Relaxed point defects in Ag2MgSnS4 (I-42m)

Each is one defect in a periodic cell, named by the atoms that it adds and removes. Nearby atoms may have rearranged, and its site needn't be the most stable one. Unless it was free, the lattice is the bulk crystal's, which may come from another functional.

Mg in place of one Ag atom (Ag11Mg7S24Sn6, charge +1), relaxed in r2SCAN+rVV10:
48
Lattice="2.813 -8.4391 -5.9504 2.813 8.4391 -5.9504 8.4391 -2.813 5.9504" pbc="T T T"
Ag 5.627 -2.835 -8.927
Ag 8.412 -0.043 -8.929
S 4.237 -1.407 -7.362
S 6.969 1.418 -7.407
S 4.282 4.191 -7.413
S 6.982 -4.235 -7.312
S 9.876 -1.391 -7.345
Mg 2.824 8.411 -5.955
Sn 5.63 -5.675 -5.941
Mg 8.441 -2.814 -5.932
Sn 5.582 -0.004 -5.944
S 7.007 -1.359 -4.559
S 4.241 6.968 -4.564
S 7.012 -7.03 -4.514
S 4.206 -4.279 -4.488
S 9.89 -4.22 -4.539
S 12.691 -1.344 -4.506
S 4.239 1.415 -4.544
S 9.863 1.379 -4.537
S 7.014 4.216 -4.541
Mg 2.816 -5.628 -2.978
Ag 8.461 -5.617 -2.992
Ag 5.651 -2.789 -2.973
Ag 11.269 -2.802 -2.97
Ag 2.805 0.016 -2.992
Ag 8.429 0.006 -2.962
Ag 5.606 2.839 -2.945
S 9.842 -7.05 -1.413
S 7.048 -4.215 -1.419
S 4.199 -1.413 -1.42
S 9.823 -1.43 -1.416
S 1.409 1.419 -1.405
S 7.034 1.429 -1.406
S 9.825 4.203 -1.406
Sn 8.437 -8.411 -0.016
Mg 5.642 -5.626 0.004
Mg 11.239 -5.62 0.007
Sn 2.857 -2.819 -0.006
Sn 8.433 -2.82 -0.01
Mg 5.631 -0.002 0.01
Mg 11.228 -0.009 -0.006
Sn 8.432 2.808 -0.005
S 9.824 -4.2 1.407
S 7.057 -1.432 1.403
S 9.834 1.427 1.393
Ag 8.431 -5.614 2.981
Ag 5.628 -2.812 2.961
Ag 8.444 0 2.958

Sn in place of one S atom (Ag12Mg6S23Sn7, charge -2), loosely relaxed in r2SCAN+rVV10:
48
Lattice="2.813 -8.4391 -5.9504 2.813 8.4391 -5.9504 8.4391 -2.813 5.9504" pbc="T T T"
Mg 5.728 0.129 -11.565
Ag 5.563 -2.595 -8.977
Ag 5.101 3.083 -8.418
Sn 7.085 1.459 -8.028
S 7.007 -4.205 -7.499
S 9.883 -1.572 -7.433
S 4.074 -1.587 -7.202
S 3.732 4.61 -7.25
Sn 5.697 -0.011 -6.152
Sn 5.671 -5.618 -6.058
Mg 8.376 -2.844 -5.984
Sn 11.166 -0.144 -5.909
Mg 2.813 2.818 -5.867
Sn 5.528 5.619 -5.86
Mg 2.754 -3.012 -5.802
S 7.323 -6.921 -4.843
S 6.945 -1.504 -4.55
S 4.237 1.309 -4.58
S 9.767 1.406 -4.608
S 7.052 4.165 -4.561
S 4.205 -4.513 -4.499
S 9.829 -4.228 -4.526
S 12.68 -1.231 -4.32
S 4.438 7.187 -4.308
Ag 6.299 -8.329 -3.112
Ag 5.463 -2.897 -3.084
Ag 8.479 -0.165 -3.097
Ag 10.764 3.133 -3.089
Ag 11.397 -2.95 -2.993
Ag 2.865 -0.042 -2.975
Ag 5.623 2.727 -3.014
Ag 8.444 -5.676 -2.885
S 7.102 -4.11 -1.452
S 7.222 1.433 -1.5
S 4.187 -1.512 -1.404
S 9.932 -1.413 -1.425
S 1.423 1.332 -1.373
S 9.77 -7.145 -1.34
S 9.836 4.421 -1.125
Mg 5.756 -0.079 -0.211
Mg 5.658 -5.556 -0.112
Sn 8.557 -2.819 -0.049
Sn 8.448 2.83 0.055
S 7.119 -1.43 1.331
S 9.791 -4.253 1.458
S 9.792 1.433 1.506
Ag 5.782 -2.961 2.862
Ag 8.408 -0.058 3.05

Sn in place of one S atom (Ag12Mg6S23Sn7, charge -1, atomic moments summing to 0.6 μB), relaxed in r2SCAN+rVV10:
48
Lattice="2.813 -8.4391 -5.9504 2.813 8.4391 -5.9504 8.4391 -2.813 5.9504" pbc="T T T"
Mg 5.624 -0.004 -11.791
Ag 5.556 -2.716 -8.876
Sn 7.209 1.587 -7.763
S 6.987 -4.267 -7.442
S 9.765 -1.442 -7.402
S 4.077 -1.471 -7.308
S 4.227 4.147 -7.324
Sn 5.652 0.035 -6.102
Sn 5.625 -5.617 -5.987
Mg 8.337 -2.847 -5.969
Sn 11.121 -0.038 -5.973
Mg 2.816 2.767 -5.865
Sn 5.633 5.528 -5.914
S 7.172 -6.912 -4.652
S 9.873 -4.195 -4.595
S 4.317 -4.145 -4.597
S 6.911 -1.481 -4.57
S 12.544 -1.385 -4.569
S 4.171 1.276 -4.524
S 4.251 6.947 -4.536
S 9.894 1.373 -4.442
S 7.033 4.268 -4.397
Ag 5.885 -8.535 -3.277
Ag 2.641 -5.406 -3.239
Ag 8.355 -0.104 -3.094
Ag 5.567 2.707 -3.04
Ag 8.516 -5.527 -2.939
Ag 11.259 -2.813 -2.935
Ag 2.797 -0.023 -2.886
Ag 11.303 2.78 -2.908
Ag 5.678 -2.831 -2.848
S 7.089 1.41 -1.461
S 9.751 -7.102 -1.389
S 4.18 -1.471 -1.355
S 9.834 -1.35 -1.408
S 1.375 1.404 -1.355
S 9.873 4.197 -1.354
S 7.13 -4.179 -1.306
Mg 5.675 -0.021 -0.063
Mg 11.154 -5.677 0.025
Sn 8.521 -2.76 0.029
Sn 8.428 2.798 -0.009
Mg 5.728 -5.52 0.189
S 7.07 -1.403 1.415
S 9.821 1.444 1.423
S 9.818 -4.207 1.464
Ag 5.712 -2.784 3.045
Ag 8.444 0.026 3.002

Sn in place of one Ag atom (Ag11Mg6S24Sn7, charge +3), loosely relaxed in r2SCAN+rVV10:
48
Lattice="2.813 -8.4391 -5.9504 2.813 8.4391 -5.9504 8.4391 -2.813 5.9504" pbc="T T T"
Ag 5.631 -2.875 -8.952
S 6.959 1.375 -7.488
S 4.266 4.24 -7.505
S 6.933 -4.206 -7.264
S 4.252 -1.479 -7.349
S 9.91 -1.45 -7.349
Sn 5.687 -5.754 -5.944
Mg 8.435 -2.815 -5.912
Sn 5.492 -0.043 -5.894
Mg 2.874 8.359 -5.947
S 7.013 -1.32 -4.567
S 9.787 1.349 -4.561
S 6.981 4.167 -4.566
S 7.068 -7.024 -4.465
S 9.907 -4.209 -4.55
S 4.252 1.48 -4.542
S 4.266 6.93 -4.543
S 4.246 -4.264 -4.389
S 12.643 -1.37 -4.416
Ag 5.714 -8.542 -3
Sn 2.805 -5.625 -2.982
Ag 8.562 -5.61 -2.964
Ag 2.758 0.115 -3.011
Ag 8.451 5.544 -3.025
Ag 11.229 -2.922 -2.888
Ag 5.713 -2.681 -2.918
Ag 8.391 0.007 -2.914
Ag 5.569 2.901 -2.873
S 7.077 -4.214 -1.458
S 4.183 -1.332 -1.455
S 9.893 -7.103 -1.407
S 9.814 -1.439 -1.442
S 1.362 1.452 -1.368
S 7.021 1.462 -1.419
S 9.846 4.209 -1.394
Sn 8.382 -8.368 -0.067
Mg 5.675 -5.569 -0.021
Mg 11.177 -5.599 0.016
Sn 2.947 -2.757 0.006
Sn 8.426 -2.811 -0.014
Mg 5.668 0.012 0.012
Mg 11.18 -0.045 -0.015
Sn 8.434 2.811 -0.017
S 9.823 -4.172 1.424
S 7.035 -1.456 1.404
S 9.849 1.433 1.366
Ag 8.311 -5.575 2.874
Ag 8.462 -0.015 2.879

Sn in place of one Ag atom (Ag11Mg6S24Sn7, charge +1), relaxed in r2SCAN+rVV10:
48
Lattice="2.813 -8.4391 -5.9504 2.813 8.4391 -5.9504 8.4391 -2.813 5.9504" pbc="T T T"
Ag 5.66 -2.788 -8.915
S 7.082 -4.219 -7.425
S 9.766 -1.356 -7.428
S 4.274 -1.311 -7.405
S 4.175 4.248 -7.219
S 7.134 1.291 -7.093
Sn 5.673 -5.619 -6.081
Mg 8.445 -2.811 -5.946
Sn 5.626 5.666 -5.855
Sn 5.617 -0.101 -5.81
Mg 2.755 2.756 -5.825
Mg 8.498 2.841 -5.753
S 4.292 -4.118 -4.748
S 12.57 -1.44 -4.724
S 6.993 -6.964 -4.579
S 9.923 -4.188 -4.567
S 9.924 1.329 -4.461
S 4.257 1.36 -4.477
S 7.005 4.282 -4.466
S 4.194 7.092 -4.55
S 6.99 -1.518 -4.44
Ag 8.456 -5.547 -3.067
Ag 5.548 -8.302 -3.027
Sn 2.897 -5.672 -2.979
Ag 11.256 -2.718 -2.967
Ag 2.791 -0.042 -2.973
Ag 8.41 -0.05 -2.987
Ag 5.705 2.749 -2.954
Ag 5.543 -2.949 -2.871
S 9.776 -7.038 -1.487
S 1.413 1.451 -1.479
S 9.83 4.133 -1.479
S 7.041 -4.288 -1.364
S 4.17 -1.45 -1.389
S 9.818 -1.421 -1.368
S 7.071 1.374 -1.376
Mg 11.205 -5.557 -0.166
Sn 8.358 -8.405 -0.113
Sn 8.411 -2.83 -0.006
Mg 5.608 -0.012 0.012
Sn 8.453 2.8 -0.006
S 9.849 -4.214 1.36
S 7.029 -1.45 1.399
S 9.826 1.463 1.457
Ag 8.554 -5.649 2.946
Ag 8.395 0.005 2.925
Ag 5.649 -2.762 3.044
Mg 8.441 -2.851 5.809

Sn in place of one Ag atom (Ag11Mg6S24Sn7, charge +2, atomic moments summing to 0.7 μB), relaxed in r2SCAN+rVV10:
48
Lattice="2.813 -8.4391 -5.9504 2.813 8.4391 -5.9504 8.4391 -2.813 5.9504" pbc="T T T"
Ag 5.653 -2.832 -8.933
S 7.02 -4.227 -7.356
S 4.257 -1.416 -7.372
S 9.844 -1.409 -7.384
S 4.205 4.271 -7.353
S 7.047 1.327 -7.308
Sn 5.682 -5.683 -6.008
Mg 8.443 -2.825 -5.935
Sn 5.558 -0.072 -5.868
S 4.292 -4.185 -4.559
S 9.915 -4.205 -4.557
S 12.589 -1.423 -4.568
S 7.032 -6.997 -4.524
S 7.006 -1.419 -4.517
S 9.838 1.337 -4.519
S 4.255 1.413 -4.518
S 7.001 4.231 -4.529
S 4.231 7.011 -4.545
Ag 5.65 -8.446 -3.016
Sn 2.826 -5.634 -2.98
Ag 8.507 -5.584 -3.021
Ag 2.765 0.053 -2.986
Ag 5.653 -2.796 -2.88
Ag 11.236 -2.836 -2.914
Ag 8.395 -0.033 -2.948
Ag 5.651 2.817 -2.938
S 9.83 -7.067 -1.434
S 7.071 -4.25 -1.409
S 4.176 -1.379 -1.427
S 9.816 -1.43 -1.399
S 7.05 1.419 -1.399
S 1.379 1.464 -1.419
S 9.833 4.185 -1.429
Sn 8.373 -8.395 -0.079
Mg 0.031 -0.05 -0.06
Mg 11.192 -5.589 -0.049
Sn 2.88 -2.759 0.041
Sn 8.424 -2.823 0
Mg 5.641 0.002 0.011
Sn 8.447 2.805 -0.011
Mg 5.673 -5.588 0.067
Mg 11.194 -0.048 0.051
S 9.833 -4.195 1.408
S 7.036 -1.447 1.402
S 9.845 1.448 1.41
Ag 8.401 -5.614 2.912
Ag 8.418 0.016 2.899
Ag 5.642 -2.822 2.979
